Relaxed structures from a DFT study of Ti on W's site in free-standing monolayer 2H-WSe2

They can include metastable forms and reference structures, such as a clean host or a free molecule. Learned potentials proposed many of the starting structures, and made any amorphous part.

A slab (Se72TiW35, charge +2, net moment 2 μB), relaxed in r2SCAN+rVV10:
108
Lattice="19.7951 0 0 -9.8975 17.143 0 0 0 19" pbc="T T F"
Se 3.296 1.903 7.845
Se 6.606 1.905 7.833
Se 9.897 1.904 7.827
Se 13.194 1.907 7.834
Se 16.509 1.897 7.847
Se -1.654 4.802 7.813
Se 1.659 4.797 7.817
Se 4.953 4.763 7.833
Se 8.25 4.763 7.833
Se 11.549 4.761 7.834
Se 14.843 4.762 7.834
Se -3.3 7.625 7.833
Se 0 7.628 7.836
Se 3.304 7.627 7.832
Se 6.603 7.616 7.828
Se 9.898 7.616 7.833
Se 13.196 7.62 7.827
Se -4.944 10.469 7.832
Se -1.646 10.479 7.827
Se 1.65 10.476 7.828
Se 4.944 10.467 7.831
Se 8.249 10.472 7.832
Se 11.551 10.469 7.833
Se -6.571 13.311 7.819
Se -3.287 13.327 7.835
Se -0.001 13.328 7.827
Se 3.291 13.328 7.836
Se 6.573 13.307 7.818
Se 9.897 13.336 7.844
Se -4.916 16.177 7.819
Se -1.641 16.19 7.832
Se 1.644 16.188 7.833
Se 4.912 16.174 7.814
Se -0.002 1.942 7.859
Se -8.212 16.17 7.853
Se 8.214 16.173 7.858
W 9.899 0.004 9.5
W 13.193 0.001 9.5
W -1.658 2.939 9.5
W 1.661 2.926 9.5
W 4.954 2.856 9.5
W 8.255 2.857 9.5
W 11.541 2.852 9.5
W 14.852 2.853 9.5
W -3.302 5.717 9.5
W 0.002 5.716 9.5
W 3.305 5.724 9.5
W 6.599 5.717 9.5
W 9.9 5.712 9.5
W 13.198 5.722 9.5
W -1.651 8.584 9.5
W 1.653 8.579 9.5
W 4.956 8.567 9.5
W 8.246 8.57 9.5
W 11.55 8.565 9.5
W 14.843 8.567 9.5
W -6.592 11.422 9.5
W -3.293 11.419 9.5
W 0.003 11.426 9.5
W 3.295 11.422 9.5
W 6.592 11.419 9.5
W 9.901 11.423 9.5
W -8.198 14.243 9.5
W 8.196 14.242 9.5
W -4.94 14.281 9.5
W -1.638 14.285 9.5
W 1.638 14.281 9.5
W 4.948 14.283 9.5
Ti -9.886 17.136 9.5
W -6.536 17.12 9.5
W -3.291 17.14 9.5
W 6.524 17.108 9.5
Se -0.002 1.942 11.14
Se -8.212 16.17 11.147
Se 8.214 16.173 11.142
Se 3.295 1.904 11.155
Se 6.606 1.905 11.167
Se 9.897 1.904 11.173
Se 13.194 1.907 11.167
Se 16.509 1.897 11.153
Se -1.654 4.802 11.187
Se 1.659 4.797 11.182
Se 4.953 4.763 11.167
Se 8.25 4.763 11.167
Se 11.549 4.761 11.166
Se 14.843 4.762 11.166
Se -3.3 7.625 11.167
Se 0 7.628 11.164
Se 3.304 7.627 11.168
Se 6.603 7.616 11.172
Se 9.898 7.616 11.167
Se 13.196 7.62 11.173
Se -4.944 10.468 11.168
Se -1.646 10.479 11.173
Se 1.65 10.476 11.172
Se 4.944 10.467 11.168
Se 8.249 10.472 11.168
Se 11.551 10.469 11.167
Se -6.571 13.311 11.181
Se -3.287 13.327 11.165
Se 0 13.328 11.173
Se 3.291 13.328 11.164
Se 6.573 13.307 11.182
Se 9.897 13.336 11.156
Se -4.916 16.177 11.181
Se -1.641 16.19 11.168
Se 1.644 16.188 11.167
Se 4.912 16.174 11.186

A slab (Se72TiW35, charge +2), relaxed in r2SCAN+rVV10:
108
Lattice="19.7951 0 0 -9.8975 17.143 0 0 0 19" pbc="T T F"
Se -0.009 1.944 7.844
Se 3.316 1.914 7.823
Se 6.608 1.905 7.835
Se 9.895 1.906 7.831
Se 13.194 1.906 7.834
Se 16.51 1.896 7.848
Se -1.654 4.805 7.815
Se 1.66 4.774 7.843
Se 4.954 4.77 7.834
Se 8.251 4.764 7.828
Se 11.546 4.761 7.835
Se 14.84 4.762 7.834
Se -3.303 7.625 7.837
Se 0.001 7.63 7.832
Se 3.3 7.628 7.824
Se 6.598 7.616 7.831
Se 9.897 7.618 7.835
Se 13.195 7.618 7.824
Se -4.946 10.47 7.836
Se -1.648 10.477 7.826
Se 1.644 10.474 7.83
Se 4.941 10.467 7.834
Se 8.247 10.473 7.833
Se 11.544 10.471 7.833
Se -6.562 13.307 7.814
Se -3.289 13.329 7.833
Se -0.005 13.33 7.83
Se 3.285 13.325 7.836
Se 6.558 13.301 7.81
Se 9.898 13.351 7.848
Se -8.218 16.163 7.843
Se -4.932 16.193 7.842
Se -1.642 16.187 7.824
Se 1.637 16.189 7.835
Se 4.9 16.172 7.81
Se 8.214 16.171 7.885
Ti 0.079 0.045 9.497
W 3.309 0.025 9.499
W 9.889 0.001 9.501
W 13.188 0 9.5
W -1.656 2.939 9.499
W 1.675 2.853 9.499
W 4.957 2.862 9.5
W 8.251 2.865 9.501
W 11.544 2.852 9.501
W 14.853 2.853 9.5
W -0.006 5.727 9.5
W 3.308 5.739 9.5
W 6.607 5.713 9.5
W 9.895 5.713 9.5
W 13.196 5.723 9.5
W 16.491 5.713 9.5
W -1.649 8.583 9.501
W 1.655 8.573 9.5
W 4.945 8.565 9.5
W 8.242 8.572 9.5
W 11.554 8.566 9.5
W 14.836 8.566 9.501
W -3.289 11.423 9.501
W -0.004 11.427 9.501
W 3.289 11.42 9.5
W 6.594 11.421 9.5
W 9.897 11.437 9.499
W 13.193 11.425 9.5
W -8.179 14.238 9.499
W 8.167 14.228 9.499
W -4.941 14.275 9.5
W -1.645 14.289 9.501
W 1.637 14.281 9.501
W 4.943 14.283 9.5
W -3.273 17.138 9.501
W 6.507 17.102 9.5
Se 8.216 16.172 11.113
Se -0.009 1.941 11.152
Se 3.315 1.914 11.176
Se 6.607 1.905 11.166
Se 9.895 1.907 11.17
Se 13.194 1.906 11.167
Se 16.51 1.896 11.151
Se -1.654 4.804 11.185
Se 1.66 4.774 11.157
Se 4.953 4.77 11.166
Se 8.251 4.764 11.173
Se 11.546 4.762 11.166
Se 14.841 4.762 11.167
Se -3.303 7.624 11.164
Se 0.001 7.629 11.168
Se 3.3 7.627 11.177
Se 6.598 7.616 11.169
Se 9.897 7.619 11.165
Se 13.195 7.618 11.177
Se -4.946 10.47 11.164
Se -1.648 10.477 11.175
Se 1.644 10.474 11.171
Se 4.941 10.467 11.166
Se 8.248 10.474 11.166
Se 11.544 10.471 11.166
Se -6.563 13.308 11.185
Se -3.29 13.33 11.168
Se -0.005 13.33 11.171
Se 3.286 13.326 11.164
Se 6.558 13.302 11.189
Se 9.898 13.351 11.15
Se -8.22 16.164 11.152
Se -4.934 16.193 11.158
Se -1.642 16.187 11.177
Se 1.637 16.189 11.167
Se 4.901 16.172 11.19

A slab (Se72TiW35, net moment 2 μB), relaxed in r2SCAN+rVV10:
108
Lattice="19.7951 0 0 -9.8975 17.143 0 0 0 19" pbc="T T F"
Se 6.601 1.904 7.834
Se 9.898 1.904 7.832
Se 13.195 1.904 7.833
Se -1.654 4.799 7.818
Se 1.655 4.799 7.817
Se 4.95 4.762 7.836
Se 8.248 4.761 7.836
Se 11.548 4.761 7.836
Se 14.846 4.762 7.836
Se -3.302 7.627 7.834
Se 0 7.63 7.837
Se 3.303 7.627 7.834
Se 6.6 7.618 7.834
Se 9.898 7.616 7.833
Se 13.196 7.618 7.834
Se -4.944 10.472 7.83
Se -1.648 10.478 7.832
Se 1.649 10.478 7.832
Se 4.945 10.472 7.83
Se 8.246 10.471 7.836
Se 11.55 10.471 7.837
Se -6.591 13.321 7.838
Se -3.293 13.326 7.834
Se 0 13.33 7.831
Se 3.293 13.326 7.834
Se 6.592 13.321 7.838
Se 9.898 13.322 7.826
Se -8.218 16.177 7.847
Se -4.917 16.176 7.82
Se -1.644 16.187 7.835
Se 1.644 16.187 7.835
Se 4.918 16.176 7.82
Se 8.219 16.176 7.847
Se 0.001 1.936 7.868
Se 3.29 1.898 7.852
Se 16.506 1.898 7.851
W 6.605 -0.002 9.5
W 9.898 0.001 9.5
W 13.191 -0.002 9.499
W -1.657 2.932 9.5
W 1.657 2.934 9.5
W 4.952 2.855 9.5
W 8.25 2.854 9.5
W 11.545 2.854 9.5
W 14.844 2.855 9.5
W -3.299 5.724 9.5
W 0.001 5.722 9.5
W 3.301 5.724 9.5
W 6.598 5.716 9.5
W 9.898 5.714 9.5
W 13.198 5.716 9.5
W -4.95 8.573 9.5
W -1.652 8.579 9.5
W 1.652 8.579 9.5
W 4.951 8.574 9.5
W 8.25 8.566 9.5
W 11.546 8.566 9.5
W -6.586 11.416 9.5
W -3.297 11.423 9.5
W 0 11.429 9.5
W 3.298 11.423 9.5
W 6.587 11.415 9.5
W 9.898 11.426 9.5
W -4.936 14.283 9.5
W -1.644 14.28 9.5
W 1.645 14.28 9.499
W 4.937 14.283 9.499
W 8.254 14.257 9.5
W 11.542 14.256 9.5
W -6.541 17.106 9.5
W 6.543 17.107 9.5
Ti 9.899 17.097 9.5
Se 0.001 1.936 11.132
Se 3.289 1.898 11.148
Se 16.506 1.898 11.149
Se 6.601 1.904 11.166
Se 9.898 1.904 11.167
Se 13.195 1.904 11.166
Se -1.654 4.799 11.182
Se 1.655 4.799 11.183
Se 4.95 4.762 11.164
Se 8.248 4.761 11.164
Se 11.548 4.761 11.164
Se 14.846 4.761 11.164
Se -3.302 7.627 11.166
Se 0 7.63 11.163
Se 3.303 7.627 11.166
Se 6.6 7.618 11.166
Se 9.898 7.616 11.167
Se 13.196 7.618 11.166
Se -4.944 10.472 11.17
Se -1.648 10.478 11.167
Se 1.649 10.478 11.167
Se 4.945 10.472 11.17
Se 8.246 10.471 11.163
Se 11.55 10.471 11.163
Se -6.591 13.321 11.162
Se -3.293 13.326 11.165
Se 0 13.33 11.168
Se 3.293 13.326 11.165
Se 6.592 13.321 11.161
Se 9.898 13.322 11.174
Se -8.218 16.177 11.153
Se -4.917 16.176 11.18
Se -1.643 16.187 11.164
Se 1.644 16.187 11.164
Se 4.918 16.176 11.179
Se 8.219 16.176 11.153

A slab (Se72TiW35), relaxed in r2SCAN+rVV10:
108
Lattice="19.7951 0 0 -9.8975 17.143 0 0 0 19" pbc="T T F"
Se 3.314 1.909 7.824
Se 6.607 1.905 7.833
Se 9.9 1.903 7.832
Se 13.204 1.902 7.834
Se -1.649 4.808 7.807
Se 1.658 4.776 7.837
Se 4.952 4.766 7.836
Se 8.252 4.762 7.832
Se 11.552 4.759 7.837
Se 14.851 4.756 7.834
Se -3.301 7.626 7.838
Se 0.004 7.63 7.834
Se 3.301 7.627 7.827
Se 6.6 7.618 7.835
Se 9.899 7.615 7.832
Se 13.198 7.617 7.832
Se -4.947 10.477 7.831
Se -1.651 10.481 7.831
Se 1.647 10.477 7.834
Se 4.942 10.469 7.828
Se 8.246 10.471 7.837
Se 11.55 10.468 7.834
Se -6.602 13.331 7.841
Se -3.299 13.333 7.832
Se -0.005 13.331 7.831
Se 3.291 13.324 7.835
Se 6.59 13.318 7.838
Se 9.9 13.317 7.824
Se -8.235 16.183 7.808
Se -4.947 16.194 7.84
Se -1.649 16.188 7.831
Se 1.643 16.187 7.839
Se 4.908 16.165 7.808
Se 0.001 1.929 7.867
Se 16.53 1.884 7.868
Se 8.225 16.175 7.865
W 3.303 0.024 9.499
W 6.609 0 9.499
W 9.892 0 9.499
W 11.551 2.849 9.499
W 1.687 2.869 9.499
W 4.956 2.856 9.499
W 8.255 2.86 9.499
W 14.854 2.851 9.5
W -1.624 2.96 9.5
W -3.295 5.713 9.499
W -0.008 5.725 9.499
W 3.304 5.735 9.499
W 6.604 5.713 9.499
W 9.899 5.713 9.499
W 13.205 5.715 9.499
W -4.953 8.575 9.499
W -1.647 8.582 9.499
W 1.655 8.575 9.499
W 4.946 8.572 9.499
W 8.251 8.566 9.499
W 11.548 8.564 9.499
W -6.593 11.419 9.499
W -3.299 11.428 9.499
W -0.003 11.43 9.499
W 3.299 11.421 9.5
W 6.582 11.412 9.5
W 9.902 11.422 9.5
W 8.257 14.248 9.501
W -4.943 14.282 9.499
W -1.65 14.285 9.499
W 1.641 14.277 9.5
W 4.935 14.286 9.501
W 11.524 14.271 9.5
Ti -9.805 17.087 9.501
W 3.302 17.14 9.5
W 6.523 17.068 9.501
Se 0.002 1.93 11.134
Se 16.53 1.884 11.133
Se 8.226 16.175 11.136
Se 3.315 1.91 11.174
Se 6.607 1.905 11.164
Se 9.899 1.903 11.166
Se 13.203 1.903 11.166
Se -1.648 4.809 11.193
Se 1.659 4.776 11.162
Se 4.952 4.766 11.161
Se 8.252 4.762 11.166
Se 11.552 4.759 11.161
Se 14.851 4.757 11.165
Se -3.301 7.626 11.16
Se 0.004 7.63 11.164
Se 3.301 7.627 11.171
Se 6.6 7.617 11.163
Se 9.899 7.615 11.166
Se 13.198 7.618 11.166
Se -4.947 10.477 11.167
Se -1.651 10.481 11.167
Se 1.647 10.477 11.165
Se 4.942 10.469 11.171
Se 8.246 10.47 11.162
Se 11.551 10.468 11.165
Se -6.601 13.331 11.157
Se -3.299 13.333 11.166
Se -0.005 13.331 11.167
Se 3.291 13.324 11.165
Se 6.59 13.317 11.162
Se 9.9 13.316 11.176
Se -8.233 16.182 11.191
Se -4.946 16.194 11.158
Se -1.649 16.188 11.167
Se 1.642 16.187 11.161
Se 4.908 16.165 11.193

A slab (Se72TiW35, charge +1, net moment 3 μB), relaxed in r2SCAN+rVV10:
108
Lattice="19.7951 0 0 -9.8975 17.143 0 0 0 19" pbc="T T F"
Se 3.295 1.901 7.846
Se 6.603 1.906 7.834
Se 9.898 1.906 7.83
Se 13.194 1.906 7.834
Se 16.502 1.901 7.846
Se -1.655 4.796 7.819
Se 1.656 4.796 7.819
Se 4.953 4.764 7.834
Se 8.25 4.762 7.834
Se 11.547 4.762 7.834
Se 14.844 4.764 7.834
Se -3.301 7.625 7.833
Se 0.001 7.628 7.836
Se 3.303 7.625 7.833
Se 6.601 7.618 7.83
Se 9.898 7.617 7.834
Se 13.196 7.618 7.83
Se -4.943 10.47 7.833
Se -1.646 10.477 7.83
Se 1.648 10.477 7.83
Se 4.945 10.47 7.833
Se 8.248 10.472 7.834
Se 11.548 10.472 7.834
Se -6.57 13.31 7.82
Se -3.29 13.328 7.836
Se 0.001 13.33 7.83
Se 3.292 13.328 7.836
Se 6.573 13.311 7.82
Se 9.899 13.34 7.846
Se -4.915 16.178 7.819
Se -1.641 16.189 7.833
Se 1.643 16.189 7.833
Se 4.917 16.178 7.82
Se 0.001 1.942 7.856
Se -8.214 16.171 7.856
Se 8.215 16.171 7.857
Ti 0.001 -0.001 9.5
W 9.898 0.004 9.5
W -1.659 2.923 9.5
W 1.661 2.924 9.5
W 4.952 2.858 9.5
W 8.253 2.855 9.5
W 11.544 2.855 9.5
W 14.845 2.858 9.5
W -3.301 5.722 9.5
W 0.001 5.719 9.5
W 3.303 5.722 9.5
W 6.6 5.718 9.5
W 9.898 5.714 9.5
W 13.196 5.718 9.5
W -1.652 8.579 9.5
W 1.653 8.579 9.5
W 4.953 8.569 9.5
W 8.246 8.568 9.5
W 11.551 8.568 9.5
W 14.843 8.569 9.5
W -6.592 11.422 9.5
W -3.292 11.421 9.5
W 0.001 11.428 9.5
W 3.294 11.422 9.5
W 6.593 11.422 9.5
W 9.898 11.426 9.5
W -8.193 14.243 9.5
W 8.196 14.243 9.5
W -4.943 14.282 9.5
W -1.64 14.284 9.5
W 1.642 14.284 9.5
W 4.945 14.283 9.5
W -6.534 17.117 9.5
W -3.29 17.141 9.5
W 3.291 17.141 9.5
W 6.536 17.118 9.5
Se 0.001 1.942 11.143
Se -8.213 16.171 11.144
Se 8.216 16.171 11.144
Se 3.295 1.901 11.154
Se 6.603 1.906 11.166
Se 9.898 1.906 11.169
Se 13.194 1.906 11.166
Se 16.502 1.902 11.155
Se -1.655 4.796 11.18
Se 1.656 4.796 11.181
Se 4.953 4.764 11.166
Se 8.25 4.762 11.165
Se 11.547 4.762 11.165
Se 14.844 4.764 11.166
Se -3.301 7.625 11.167
Se 0.001 7.629 11.163
Se 3.303 7.625 11.167
Se 6.6 7.618 11.17
Se 9.898 7.617 11.165
Se 13.196 7.618 11.169
Se -4.943 10.469 11.166
Se -1.646 10.477 11.17
Se 1.648 10.477 11.17
Se 4.945 10.47 11.167
Se 8.248 10.472 11.166
Se 11.548 10.472 11.166
Se -6.57 13.31 11.181
Se -3.289 13.328 11.164
Se 0.001 13.33 11.17
Se 3.291 13.328 11.164
Se 6.573 13.311 11.18
Se 9.899 13.34 11.155
Se -4.915 16.178 11.181
Se -1.641 16.189 11.167
Se 1.643 16.189 11.167
Se 4.916 16.178 11.181

A slab (Se72TiW35, charge +1, net moment 1 μB), relaxed in r2SCAN+rVV10:
108
Lattice="19.7951 0 0 -9.8975 17.143 0 0 0 19" pbc="T T F"
Se 3.296 1.9 7.843
Se 6.604 1.905 7.833
Se 9.899 1.905 7.829
Se 13.193 1.905 7.835
Se 16.5 1.9 7.847
Se -1.656 4.794 7.819
Se 1.655 4.794 7.817
Se 4.953 4.764 7.832
Se 8.25 4.761 7.833
Se 11.547 4.761 7.834
Se 14.843 4.763 7.834
Se -3.302 7.624 7.832
Se 0 7.628 7.835
Se 3.303 7.625 7.832
Se 6.6 7.617 7.829
Se 9.898 7.617 7.833
Se 13.196 7.617 7.83
Se -4.944 10.469 7.832
Se -1.646 10.476 7.829
Se 1.648 10.477 7.83
Se 4.945 10.469 7.833
Se 8.247 10.471 7.834
Se 11.548 10.471 7.834
Se -6.571 13.309 7.818
Se -3.29 13.327 7.836
Se 0.001 13.329 7.83
Se 3.292 13.328 7.837
Se 6.572 13.31 7.821
Se 9.898 13.338 7.847
Se -4.916 16.177 7.818
Se -1.641 16.188 7.832
Se 1.643 16.188 7.834
Se 4.917 16.178 7.823
Se 0 1.938 7.857
Se -8.218 16.171 7.858
Se 8.215 16.171 7.858
W 9.898 0.004 9.5
W -1.661 2.923 9.5
W 1.663 2.922 9.498
W 4.951 2.857 9.498
W 8.253 2.855 9.498
W 11.543 2.855 9.5
W 14.844 2.857 9.501
W -3.302 5.721 9.499
W 0.001 5.718 9.499
W 3.302 5.721 9.498
W 6.6 5.717 9.498
W 9.898 5.713 9.499
W 13.196 5.717 9.5
W -1.652 8.578 9.499
W 1.652 8.578 9.499
W 4.953 8.568 9.499
W 8.245 8.567 9.499
W 11.55 8.567 9.499
W 14.843 8.568 9.499
W -6.592 11.421 9.499
W -3.293 11.42 9.499
W 0.001 11.427 9.499
W 3.294 11.421 9.5
W 6.593 11.42 9.501
W 9.897 11.424 9.501
W -8.192 14.24 9.5
W 8.195 14.242 9.502
W -4.944 14.282 9.499
W -1.64 14.283 9.499
W 1.642 14.283 9.501
W 4.944 14.281 9.502
Ti -9.897 17.14 9.501
W -6.533 17.119 9.499
W -3.29 17.14 9.498
W 3.29 17.14 9.502
W 6.536 17.118 9.503
Se 0.001 1.939 11.142
Se -8.215 16.171 11.142
Se 8.217 16.171 11.146
Se 3.296 1.901 11.153
Se 6.603 1.905 11.164
Se 9.897 1.906 11.169
Se 13.192 1.906 11.167
Se 16.501 1.902 11.156
Se -1.655 4.795 11.18
Se 1.656 4.794 11.179
Se 4.953 4.763 11.164
Se 8.249 4.761 11.164
Se 11.546 4.762 11.165
Se 14.843 4.764 11.166
Se -3.302 7.625 11.166
Se 0.001 7.627 11.162
Se 3.302 7.624 11.165
Se 6.6 7.616 11.168
Se 9.898 7.616 11.165
Se 13.196 7.617 11.169
Se -4.943 10.468 11.166
Se -1.647 10.476 11.169
Se 1.647 10.475 11.169
Se 4.944 10.468 11.167
Se 8.247 10.47 11.166
Se 11.548 10.47 11.165
Se -6.569 13.309 11.181
Se -3.29 13.327 11.163
Se 0 13.329 11.17
Se 3.291 13.326 11.165
Se 6.572 13.309 11.182
Se 9.899 13.338 11.155
Se -4.916 16.178 11.18
Se -1.642 16.189 11.166
Se 1.641 16.188 11.168
Se 4.916 16.178 11.183

A slab (Se72TiW35, charge +1, net moment 3 μB), relaxed in HSE06:
108
Lattice="19.7233 0 0 -9.8616 17.0809 0 0 0 19" pbc="T T F"
Se 6.58 1.899 7.837
Se 9.862 1.899 7.834
Se 13.144 1.899 7.838
Se 4.935 4.748 7.837
Se 8.22 4.745 7.838
Se 11.504 4.745 7.838
Se 14.789 4.748 7.838
Se -1.649 4.783 7.819
Se 1.65 4.783 7.819
Se -3.291 7.598 7.837
Se 0 7.602 7.84
Se 3.291 7.599 7.837
Se 6.576 7.59 7.834
Se 9.862 7.59 7.838
Se 13.147 7.59 7.834
Se -4.926 10.431 7.837
Se -1.641 10.439 7.834
Se 1.641 10.439 7.834
Se 4.926 10.431 7.837
Se 8.217 10.433 7.837
Se 11.507 10.433 7.837
Se -6.544 13.261 7.819
Se -3.278 13.279 7.84
Se 0 13.282 7.834
Se 3.278 13.279 7.84
Se 6.543 13.26 7.819
Se -4.895 16.118 7.819
Se -1.635 16.131 7.837
Se 1.636 16.131 7.837
Se 4.894 16.117 7.819
Se 0 1.937 7.862
Se 3.284 1.895 7.853
Se 16.44 1.895 7.854
Se 9.862 13.289 7.853
Se -8.184 16.112 7.862
Se 8.183 16.111 7.862
Ti 0 -0.001 9.5
W 9.862 0.005 9.5
W 8.222 2.845 9.5
W 11.502 2.845 9.5
W 14.786 2.85 9.501
W -1.654 2.925 9.5
W 1.655 2.925 9.499
W 4.938 2.85 9.5
W -3.289 5.701 9.5
W 0 5.699 9.5
W 3.289 5.701 9.5
W 6.575 5.697 9.5
W 9.862 5.693 9.5
W 13.148 5.697 9.5
W -1.647 8.548 9.5
W 1.647 8.548 9.5
W 4.936 8.537 9.5
W 8.215 8.537 9.5
W 11.509 8.537 9.5
W 14.788 8.537 9.5
W -6.568 11.382 9.5
W -3.282 11.38 9.5
W 0 11.387 9.5
W 3.282 11.38 9.5
W 6.568 11.381 9.5
W 9.862 11.379 9.5
W -8.156 14.185 9.5
W -4.926 14.231 9.5
W -1.635 14.232 9.5
W 1.635 14.232 9.5
W 4.926 14.231 9.5
W 8.155 14.184 9.5
W -6.501 17.051 9.5
W -3.28 17.078 9.5
W 3.279 17.078 9.501
W 6.5 17.05 9.5
Se 0.001 1.937 11.137
Se 3.284 1.896 11.146
Se 16.441 1.895 11.147
Se 9.862 13.289 11.147
Se -8.184 16.112 11.138
Se 8.184 16.111 11.137
Se 6.58 1.899 11.163
Se 9.862 1.9 11.166
Se 13.144 1.899 11.163
Se 4.935 4.748 11.163
Se 8.22 4.745 11.162
Se 11.504 4.745 11.162
Se 14.789 4.748 11.163
Se -1.649 4.783 11.181
Se 1.65 4.783 11.181
Se -3.291 7.599 11.163
Se 0 7.602 11.16
Se 3.291 7.598 11.163
Se 6.576 7.59 11.166
Se 9.862 7.59 11.162
Se 13.147 7.59 11.167
Se -4.926 10.431 11.163
Se -1.641 10.439 11.167
Se 1.641 10.439 11.166
Se 4.926 10.431 11.163
Se 8.216 10.433 11.163
Se 11.507 10.433 11.163
Se -6.544 13.26 11.181
Se -3.278 13.279 11.16
Se 0 13.282 11.167
Se 3.278 13.279 11.16
Se 6.544 13.26 11.181
Se -4.895 16.118 11.181
Se -1.636 16.131 11.163
Se 1.635 16.131 11.163
Se 4.895 16.117 11.181

A slab (Se72TiW35, charge +1, net moment 1 μB), relaxed in HSE06:
108
Lattice="19.7233 0 0 -9.8616 17.0809 0 0 0 19" pbc="T T F"
Se 6.58 1.899 7.837
Se 9.862 1.9 7.834
Se 13.144 1.899 7.838
Se 4.935 4.748 7.837
Se 8.22 4.745 7.838
Se 11.504 4.745 7.838
Se 14.789 4.748 7.837
Se -1.649 4.782 7.82
Se 1.65 4.783 7.82
Se -3.29 7.598 7.837
Se 0 7.602 7.84
Se 3.291 7.599 7.837
Se 6.576 7.59 7.833
Se 9.862 7.59 7.838
Se 13.148 7.59 7.834
Se -4.926 10.431 7.837
Se -1.641 10.439 7.834
Se 1.642 10.439 7.834
Se 4.926 10.431 7.837
Se 8.217 10.433 7.837
Se 11.507 10.433 7.837
Se -6.544 13.26 7.819
Se -3.278 13.279 7.84
Se 0 13.282 7.834
Se 3.279 13.28 7.841
Se 6.544 13.26 7.819
Se -4.894 16.118 7.819
Se -1.635 16.131 7.837
Se 1.636 16.131 7.837
Se 4.895 16.118 7.82
Se 0.001 1.935 7.864
Se 3.285 1.896 7.851
Se 16.44 1.895 7.853
Se 9.862 13.289 7.852
Se -8.185 16.112 7.864
Se 8.183 16.111 7.863
W 9.862 0.005 9.5
W 4.936 2.85 9.5
W 8.222 2.845 9.5
W 11.501 2.845 9.5
W -1.655 2.925 9.5
W 1.658 2.924 9.5
W 14.788 2.85 9.501
W -3.289 5.701 9.5
W 0 5.699 9.5
W 3.29 5.702 9.5
W 6.576 5.697 9.5
W 9.862 5.693 9.5
W 13.148 5.697 9.5
W -1.646 8.548 9.5
W 1.647 8.548 9.5
W 4.936 8.538 9.5
W 8.215 8.537 9.5
W 11.509 8.537 9.5
W 14.788 8.538 9.5
W -6.569 11.381 9.5
W -3.281 11.38 9.5
W 0.001 11.387 9.5
W 3.282 11.38 9.5
W 6.569 11.381 9.5
W 9.862 11.38 9.5
W -8.156 14.183 9.5
W -4.926 14.231 9.5
W -1.635 14.233 9.5
W 1.635 14.233 9.5
W 4.927 14.232 9.5
W 8.156 14.183 9.5
W -6.499 17.054 9.5
W -3.279 17.078 9.5
W 3.279 17.078 9.5
W 6.5 17.052 9.5
Ti 9.861 17.078 9.5
Se 0.001 1.935 11.136
Se 3.285 1.896 11.148
Se 16.44 1.895 11.148
Se 9.862 13.289 11.148
Se -8.185 16.113 11.136
Se 8.184 16.111 11.137
Se 6.58 1.899 11.163
Se 9.862 1.9 11.167
Se 13.144 1.899 11.163
Se 4.935 4.748 11.163
Se 8.22 4.745 11.162
Se 11.504 4.745 11.162
Se 14.789 4.748 11.163
Se -1.649 4.782 11.181
Se 1.65 4.782 11.18
Se -3.29 7.599 11.163
Se 0 7.602 11.16
Se 3.291 7.599 11.163
Se 6.576 7.59 11.166
Se 9.862 7.59 11.162
Se 13.147 7.59 11.166
Se -4.926 10.431 11.163
Se -1.641 10.44 11.166
Se 1.642 10.439 11.166
Se 4.927 10.431 11.163
Se 8.217 10.433 11.162
Se 11.507 10.433 11.163
Se -6.544 13.26 11.181
Se -3.278 13.279 11.16
Se 0 13.282 11.166
Se 3.279 13.28 11.16
Se 6.545 13.26 11.181
Se -4.895 16.118 11.181
Se -1.635 16.131 11.163
Se 1.635 16.131 11.163
Se 4.895 16.118 11.181
